Relaxed structures: amorphous Al80Ba10Ti10 oxide

A learned potential made each cell by melting and quenching, and DFT then relaxed it at 0 K.

A cell of the glass, with its volume free (Al32Ba4O60Ti4), relaxed in r2SCAN+rVV10:
100
Lattice="10.5701 0 0 0 10.5701 0 0 0 10.5701" pbc="T T T"
Al 1.982 2.27 0.138
Ba 1.71 6.709 0.22
O 2.237 9.336 0.182
Ti 4.956 2.139 0.3
Al 7.866 4.205 0.327
O 6.161 3.59 0.458
O 1.376 3.867 0.521
O 3.311 1.111 0.561
O 7.706 5.976 0.587
O 9.021 3.027 0.862
Ti 3.687 9.935 1.044
O 5.572 0.44 1.139
O 5.059 5.974 1.149
O 4.959 8.464 1.28
Al 6.422 9.497 1.301
O 0.918 1.321 1.446
O 9.135 8.28 1.443
O 10.264 5.774 1.803
Al 9.822 1.929 1.907
Al 8.741 6.618 1.903
Al 0.615 4.331 2.007
Al 5.445 4.424 2.041
O 4.314 3.031 2.133
O 8.739 0.644 2.186
Al 4.547 6.939 2.645
Al 9.095 9.588 2.724
O 3.051 10.015 2.715
O 6.971 3.983 2.811
O 2.813 7.189 2.831
Al 1.587 0.497 2.898
O 7.149 9.442 2.864
O 10.484 3.099 3.042
O 2.013 4.577 3.13
O 7.401 6.709 3.168
O 0.314 9.883 3.246
Al 3.167 3.253 3.485
O 4.77 5.365 3.582
Ba 6.545 1.469 3.711
O 5.097 8.112 3.922
O 2.354 1.704 3.955
Al 7.301 5.132 4.042
Al 2.08 6.124 4.028
Al 6.95 8.17 4.086
Al 3.719 9.215 4.233
O 8.998 8.65 4.309
O 8.996 5.13 4.427
O 0.499 6.83 4.471
Al 0.392 8.61 4.522
Al 9.86 3.603 4.576
O 8.728 2.362 4.796
O 4.462 0.06 4.936
O 4.08 3.182 5.014
O 2.139 8.977 5.002
Al 3.489 1.435 5.537
Al 4.62 4.99 5.549
O 6.476 5.043 5.568
O 2.813 5.567 5.573
Al 9.961 5.942 5.714
O 0.326 4.363 5.775
O 7.119 8.019 5.866
O 7.851 0.054 5.96
O 10.521 8.99 6.221
Al 8.641 9.092 6.15
Al 8.619 1.574 6.29
O 2.098 0.733 6.59
O 4.973 6.575 6.641
Al 6.76 6.429 6.741
Al 1.896 9.488 6.745
Al 1.589 5.111 6.839
O 8.597 6.114 6.92
O 4.592 1.5 7.004
O 0.489 6.513 7.115
O 7.326 2.364 7.186
O 10.048 1.659 7.259
O 3.383 8.706 7.28
O 4.753 4.165 7.502
Ba 5.71 9.756 7.47
Al 1.153 1.848 7.6
O 1.926 3.457 7.61
Ti 5.69 2.594 7.801
Al 3.785 7.102 7.779
Al 10.348 8.008 7.861
O 8.725 8.85 7.978
O 2.699 5.758 8.307
O 1.096 9.101 8.373
Al 3.316 4.103 8.496
Al 8.556 5.884 8.713
O 6.853 6.525 8.669
O 8.409 4.253 9.222
O 1.291 1.307 9.32
Ba 8.611 1.503 9.432
O 5.863 1.559 9.36
O 9.732 7.101 9.427
O 4.549 7.414 9.372
Al 0.994 10.157 9.775
O 3.579 3.104 9.873
Al 8.905 8.577 10.139
O 9.912 9.993 10.222
Ti 5.985 7.015 10.313
O 7.097 8.73 10.407

A cell of the glass, with its volume free (Al32Ba4O60Ti4), relaxed in r2SCAN+rVV10:
100
Lattice="10.6807 0 0 0 10.6807 0 0 0 10.6807" pbc="T T T"
Al 9.503 4.465 0.044
O 4.35 2.084 0.229
O 5.768 7.094 0.222
Al 8.596 9.955 0.23
Al 5.545 3.525 0.399
O 0.595 8.135 0.442
O 8.144 5.715 0.591
O 7.898 0.836 0.719
Ba 2.168 3.621 0.729
O 7.22 3.235 1.063
O 4.661 9.771 1.095
O 0.514 0.619 1.276
Al 4.353 0.836 1.508
O 4.794 4.574 1.605
Al 5.593 6.169 1.807
O 9.089 9.171 1.767
O 9.751 4.439 1.979
Al 0.023 8.415 2.036
Al 7.963 4.555 2.1
Al 7.345 1.546 2.343
O 4.179 7.124 2.368
O 2.863 1.004 2.536
O 5.586 1.481 2.54
O 1.86 5.155 2.643
Al 4.74 8.778 2.606
O 6.415 8.441 2.841
Al 1.084 0.431 2.867
Al 0.179 5.307 3.033
O 6.844 5.578 2.982
O 10.32 7.005 3.147
Al 7.896 9.273 3.073
O 0.96 9.342 3.186
O 8.099 2.935 3.34
Al 3.107 6.133 3.333
O 7.669 0.247 3.646
O 3.82 9.537 3.902
O 0.117 1.508 3.958
Al 3.431 0.57 4.167
Al 9.6 2.786 4.235
O 2.155 7.172 4.379
Ba 5.692 3.497 4.48
O 10.575 4.31 4.497
O 8.545 8.712 4.608
O 4.157 5.619 4.701
Al 2.165 8.928 4.802
Ti 10.135 7.834 4.944
O 1.914 0.128 4.95
O 4.028 1.825 5.134
Ba 6.818 6.648 5.532
Al 0.615 1.174 5.729
Ti 7.252 10.314 5.684
Al 3.094 6.446 5.867
O 0.644 8.698 5.853
O 9.535 2.422 5.959
Al 0.603 4.113 6.139
O 9.392 6.715 6.149
O 6.01 9.01 6.072
O 6.329 1.074 6.239
O 3.257 8.169 6.32
O 1.763 5.402 6.442
O 1.488 2.585 6.488
Al 4.621 1.214 6.63
O 7.19 4.023 6.956
O 8.351 9.993 7.009
Al 4.604 8.985 7.127
O 0.222 0.31 7.174
O 3.795 10.496 7.168
Al 8.761 3.252 7.407
O 10.102 4.51 7.413
O 3.951 5.987 7.544
Al 9.907 6.248 7.737
Al 9.387 0.276 7.982
O 4.05 2.195 8.004
Al 2.243 2.346 8.103
O 8.658 1.779 8.431
Ti 2.257 5.606 8.38
O 0.811 6.902 8.382
Ba 1.757 9.439 8.505
Al 6.732 4.426 8.636
O 6.715 6.279 8.574
O 2.125 3.921 8.814
O 4.786 8.331 8.799
O 9.202 6.984 9.206
Al 5.045 1.569 9.335
O 8.376 4.094 9.305
Ti 4.771 6.433 9.259
O 1.564 1.37 9.393
O 5.574 10.674 9.44
O 6.411 2.627 9.471
O 5.249 4.647 9.693
O 9.812 10.479 9.695
O 3.052 6.304 9.902
Al 8.085 2.312 10.123
Al 0.109 6.913 10.063
Al 7.574 6.949 10.06
Al 5.625 9.149 10.241
O 7.427 8.796 10.278
Al 0.135 1.188 10.413
O 0.33 5.267 10.446
O 9.847 2.649 10.653

A cell of the glass, with its volume free (Al32Ba4O60Ti4), relaxed in r2SCAN+rVV10:
100
Lattice="10.7185 0 0 0 10.7185 0 0 0 10.7185" pbc="T T T"
O 6.656 7.647 0.116
O 1.55 1.283 0.328
O 4.381 2.751 0.35
Al 7.162 9.361 0.268
O 7.068 1.714 0.81
O 3.911 8.145 0.946
O 8.808 9.232 0.864
O 4.908 5.336 1.006
Al 5.286 7.094 1.081
Al 2.035 8.031 1.081
Al 4.081 9.93 1.07
O 10.049 1.088 1.153
O 0.124 7.879 1.426
Al 5.426 1.977 1.536
O 2.222 9.767 1.515
O 5.913 9.797 1.463
Al 0.918 0.331 1.847
Al 8.533 1.528 1.91
O 4.113 0.802 2.021
O 2.144 6.656 2.207
O 10.583 4.786 2.537
Al 9.412 8.719 2.482
Al 5.876 4.965 2.64
O 5.669 3.161 2.74
O 5.814 6.867 2.75
O 7.659 5.251 2.81
Ti 0.47 6.435 2.982
O 10.545 9.975 2.988
O 7.728 0.512 3.088
Al 6.57 9.946 3.111
O 8.772 2.69 3.155
O 7.702 8.652 3.218
O 1.603 0.963 3.383
Al 9.052 4.359 3.421
O 9.486 7.139 3.415
Al 7.575 6.928 3.609
Al 3.406 0.579 3.747
O 5.18 10.343 4.119
Ba 3.753 7.319 4.342
O 5.214 4.836 4.357
Al 5.146 3.032 4.521
Al 0.45 10.692 4.492
O 3.709 2.096 4.554
O 1.173 6.451 4.702
O 2.838 9.804 4.722
Ti 8.224 1.277 4.83
O 9.979 1.161 4.987
Ba 1.182 3.196 4.964
O 6.593 2.207 5.128
O 9.386 4.486 5.11
O 7.119 6.593 5.251
O 7.465 10.407 5.547
O 0.302 9.177 5.576
Al 6.155 5.283 5.836
Al 5.731 10.309 5.805
Al 0.464 7.409 6
O 1.409 0.702 6.136
Ti 2.017 9.82 6.342
O 5.214 3.531 6.518
O 5.089 8.822 6.451
Al 9.022 5.259 6.628
O 4.689 6.041 6.655
O 9.743 6.856 6.736
O 8.303 1.877 6.926
Al 6.465 2.209 6.957
O 1.791 7.846 7.112
O 5.346 0.71 7.16
O 2.429 4.068 7.189
O 7.3 4.797 7.161
Al 4.071 4.529 7.399
Ba 8.85 9.295 7.487
Ti 5.289 7.526 7.656
O 9.821 4.26 7.868
Al 9.548 2.558 8.011
O 2.926 9.9 8.041
O 6.98 7.422 8.221
Al 4.114 0.405 8.433
O 0.502 2.157 8.635
Al 1.984 3.099 8.566
Al 2.475 8.262 8.686
O 3.243 1.891 8.795
O 6.555 2.55 8.77
Al 6.688 4.321 8.791
O 4.07 7.582 8.939
O 4.921 4.702 8.975
O 9.047 1.881 9.589
O 10.533 10.103 9.598
O 7.148 10.382 9.568
Al 7.723 6.819 9.699
O 9.355 7.389 9.692
Al 7.392 1.372 9.804
O 7.679 5.109 9.948
O 2.347 4.175 9.972
Al 10.653 1.073 10.106
O 1.464 7.945 10.077
O 4.195 0.078 10.215
Ba 10.524 5.109 10.328
Al 4.032 4.383 10.5
Al 10.298 8.617 10.523
Al 3.19 1.544 10.58

A cell of the glass, with its volume free (Al32Ba4O60Ti4), relaxed in r2SCAN+rVV10:
100
Lattice="10.5015 0 0 0 10.5015 0 0 0 10.5015" pbc="T T T"
O 1.583 4.493 0.06
Al 5.327 7.135 0.07
O 7.331 7.23 0.138
O 6.889 4.153 0.238
O 9.398 5.561 0.31
O 10.385 8.161 0.32
O 10.088 0.448 0.39
Al 10.362 4.099 0.4
Al 4.732 0.016 0.681
O 4.795 8.731 0.725
O 2.179 2.008 0.799
Al 7.619 5.641 0.939
Al 2.444 5.816 1.03
O 2.286 7.664 0.983
Al 5.19 4.393 1.131
O 6.081 0.82 1.321
O 5.767 6.024 1.452
O 8.139 2.242 1.704
Ba 7.719 9.238 1.798
O 3.505 4.75 2.008
Al 0.63 7.836 2.018
O 3.572 10.479 2.029
O 10.386 3.554 2.06
Al 3.337 8.708 2.087
Al 2.425 1.224 2.32
O 0.994 6.087 2.354
Al 6.559 1.956 2.521
Al 9.662 1.965 2.668
O 5.615 3.493 2.676
O 7.94 5.157 2.661
O 0.76 1.05 2.815
O 1.686 8.967 3.002
O 9.825 8.377 3.17
Al 0.315 4.751 3.338
O 8.996 0.41 3.413
O 4.308 8.046 3.37
Al 3.584 3.843 3.536
O 3.142 2.124 3.594
Ti 6.635 4.847 3.83
Ti 0.106 9.939 3.898
O 6.592 1.319 4.096
O 1.817 4.12 4.094
O 9.99 2.653 4.384
O 6.56 6.472 4.54
Al 5.65 7.951 4.471
O 6.896 9.191 4.461
Al 7.784 0.211 4.871
Ti 1.381 2.342 4.883
O 4.516 4.486 4.897
O 9.993 5.234 4.854
Ba 2.592 6.772 5.044
O 1.327 0.482 5.137
O 7.478 3.807 5.144
Ba 4.364 0.339 5.187
Al 9.295 3.784 5.552
O 9.452 10.038 5.604
Ba 8.805 7.411 5.742
O 0.924 8.487 5.916
O 4.739 8.006 5.955
O 2.929 2.632 6.071
O 7.221 1.027 6.473
Al 7.055 2.79 6.606
Al 4.037 4.001 6.598
O 0.534 2.665 6.687
Ti 0.543 9.936 6.761
O 8.674 3.333 7.185
O 5.489 3.164 7.331
O 3.3 5.457 7.281
Al 5.435 8.542 7.426
O 7.186 8.97 7.401
O 2.206 0.328 7.488
Al 2.044 2.109 7.565
O 4.842 10.151 7.629
Al 7.438 0.215 8.084
O 9.254 0.71 8.179
Al 9.856 2.403 8.2
O 8.865 7.033 8.4
O 3.298 2.925 8.497
O 0.283 9.181 8.516
Al 2.956 6.467 8.649
O 3.036 8.268 8.59
Al 3.369 10.078 8.647
O 5.709 7.473 8.808
O 0.982 2.085 9.035
Al 5.05 2.311 9.011
Al 7.479 7.941 8.969
O 6.843 1.754 9.14
O 1.201 6.659 9.159
Al 9.58 10.006 9.531
O 7.872 9.623 9.622
O 4.287 0.782 9.688
Al 9.992 6.77 9.674
Al 1.53 8.398 9.749
O 9.354 3.089 9.823
O 2.145 10.033 10.115
Al 2.779 3.234 10.178
O 3.794 6.066 10.188
Al 1.148 0.938 10.365
Al 7.751 2.645 10.464
O 4.529 3.256 10.497

A cell of the glass, with its volume free (Al32Ba4O60Ti4), relaxed in r2SCAN+rVV10:
100
Lattice="10.5515 0 0 0 10.5515 0 0 0 10.5515" pbc="T T T"
Al 3.969 8.894 0.126
O 9.498 5.258 0.32
Al 4.155 5.752 0.254
O 3.198 7.28 0.396
Al 0.41 4.26 0.525
O 5.755 6.325 0.782
Al 9.415 6.956 0.775
O 1.121 10.06 0.774
Al 6.705 7.856 0.947
O 7.568 0.369 1.02
O 5.427 1.657 1.002
Al 7.124 2.159 0.983
O 7.29 3.982 1.025
O 3.966 4.345 1.339
Al 1.508 7.392 1.33
Al 5.815 10.429 1.408
O 1.313 5.553 1.524
O 3.981 9.986 1.512
Al 4.1 2.58 1.663
Al 6.812 5.362 1.93
O 7.925 6.731 1.92
O 2.631 1.701 2
O 0.219 3.124 1.993
Al 2.31 10.322 2.111
O 10.193 7.542 2.296
O 6.408 8.886 2.412
O 2.229 8.407 2.608
O 7.878 2.245 2.705
Al 9.327 3.187 3.051
Ba 9.245 10.045 3.059
O 4.908 2.949 3.211
Al 1.61 5.321 3.219
O 5.981 0.552 3.339
Al 1.384 2.201 3.27
O 3.203 6.081 3.429
O 1.354 0.3 3.548
Al 4.241 4.601 3.486
O 8.841 4.773 3.463
O 5.943 5.329 3.461
Al 9.271 6.489 3.474
Al 6.409 2.196 3.726
O 2.213 3.793 3.772
Al 3.332 7.823 3.893
Ti 5.574 9.485 4.061
O 10.192 2.267 4.298
O 0.421 6.022 4.331
O 3.704 9.713 4.327
O 5.094 7.63 4.461
O 8.098 7.086 4.643
Al 6.451 6.516 4.721
Al 2.45 0.195 5.175
O 1.935 1.946 5.258
O 6.869 2.826 5.255
O 4.166 4.192 5.323
O 2.61 7.69 5.503
O 6.47 9.593 5.595
Al 2.562 3.536 5.69
Al 0.106 1.416 5.822
O 9.213 0.147 5.92
Al 5.73 3.874 5.994
Ti 1.266 6.682 5.975
O 6.306 5.551 6.239
O 10.498 7.82 6.197
O 1.027 10.407 6.2
Ba 9.044 4.584 6.25
O 1.608 4.832 6.47
O 3.616 0.449 6.618
Al 7.653 10.262 6.637
Al 10.246 9.406 6.825
O 10.389 2.487 7.21
Ba 4.334 8.534 7.247
O 2.918 3.148 7.533
O 8.462 8.975 7.617
O 5.825 3.59 7.711
O 7.039 0.807 7.763
O 1.917 6.693 7.993
Ti 3.229 1.391 8.084
Al 2.52 4.925 8.211
Al 5.941 5.375 8.183
O 9.621 6.557 8.237
O 6.242 7.175 8.244
Al 6.212 2.091 8.543
O 0.409 9.221 8.528
Ti 8.017 7.351 8.58
Al 0.596 2.766 8.763
Al 0.521 7.415 8.759
O 7.577 5.203 8.891
O 1.501 1.25 9.047
O 4.199 5.375 8.988
O 4.65 1.522 9.064
O 3.132 9.612 9.301
O 1.455 4.207 9.489
Ba 8.923 0.31 9.58
Al 1.51 10.121 9.643
O 7.41 2.483 9.757
O 9.877 3.018 9.967
Al 8.336 4.097 10.07
O 8.205 7.947 10.35
O 0.42 7.455 10.481
O 5.718 9.042 10.55

A cell of the glass, with its volume free (Al32Ba4O60Ti4), relaxed in r2SCAN+rVV10:
100
Lattice="10.5772 0 0 0 10.5772 0 0 0 10.5772" pbc="T T T"
Al 1.271 4.41 0.072
Al 10.083 8.985 0.258
O 1.244 6.162 0.437
O 7.394 8.737 0.358
Al 8.857 4.311 0.488
Ba 2.869 0.338 0.636
O 7.742 5.886 0.594
O 9.771 0.119 0.652
O 4.381 2.737 0.715
O 4.296 5.097 0.742
Al 5.88 1.842 0.837
O 9.379 2.582 0.888
Al 4.808 6.737 0.92
O 3.395 7.777 1.216
O 5.574 0.227 1.454
O 1.903 3.691 1.522
O 9.704 7.886 1.626
O 6.926 2.939 1.686
Al 0.202 6.515 1.773
Al 3.659 3.971 2.045
O 9.842 5.043 1.982
Ti 7.596 7.427 2.006
Al 9.549 1.276 2.08
O 5.863 7.183 2.2
Al 2.685 8.166 2.822
O 2.088 9.81 2.775
O 0.448 1.498 2.932
Al 1.461 2.87 3.029
O 1.388 6.992 3.016
O 7.679 9.002 3.114
O 8.229 1.139 3.244
O 3.271 2.589 3.275
Ti 7.067 2.777 3.425
O 3.121 5.126 3.441
O 8.009 6.266 3.553
O 5.694 4.187 3.691
Al 9.556 4.987 3.784
O 0.68 4.02 4.094
O 8.365 3.772 4.232
Ti 7.009 10.315 4.169
O 5.96 1.543 4.338
Ba 10.052 8.639 4.274
Al 6.648 5.52 4.393
Al 1.504 5.639 4.375
Al 2.489 10.258 4.442
O 3.257 8.522 4.478
Al 4.32 2.201 4.645
O 10.402 6.184 4.753
O 5.199 6.488 4.8
Al 4.056 5.127 4.912
O 5.776 9.377 5.096
O 3.561 0.775 5.236
Al 4.694 8.055 5.369
O 1.009 10.446 5.353
O 8.169 10.275 5.618
O 2.644 5.892 5.83
Ba 9.675 2.116 5.934
O 4.464 3.617 5.864
O 6.852 5.165 6.166
O 8.975 7.572 6.726
Al 8.267 5.904 6.977
Al 1.115 10.059 7.036
Al 5.812 3.935 7.059
O 9.292 4.544 7.092
O 4.299 7.872 7.072
O 1.468 8.353 7.112
Al 8.399 9.303 7.063
O 6.726 2.487 7.349
Al 2.419 6.884 7.346
Ba 5.033 0.37 7.394
O 1.036 3.241 7.368
O 10.04 9.722 7.561
O 2.176 0.522 7.897
Al 10.445 7.819 7.873
O 0.771 6.233 7.973
Al 0.118 4.593 8.083
O 7.137 9.088 8.241
Ti 2.131 2.285 8.457
O 7.613 6.316 8.537
O 9.121 1.659 8.666
O 3.959 2.334 8.715
O 5.348 4.603 8.678
Al 4.659 7.923 8.796
Al 7.534 2.298 8.888
O 3.093 7.111 9.048
O 2.448 4.194 9.402
Al 7.727 7.857 9.412
O 9.513 8.027 9.435
O 4.777 9.469 9.627
Al 6.692 5.362 9.692
Al 4.128 3.82 9.79
O 7.561 3.793 9.833
O 10.266 4.388 9.84
O 6.6 1.131 9.91
O 5.654 6.955 9.925
O 1.148 1.91 9.986
Al 10.025 1.579 10.123
Al 2.182 7.504 10.461
O 1.22 8.92 10.477
Al 6.196 10.01 10.573
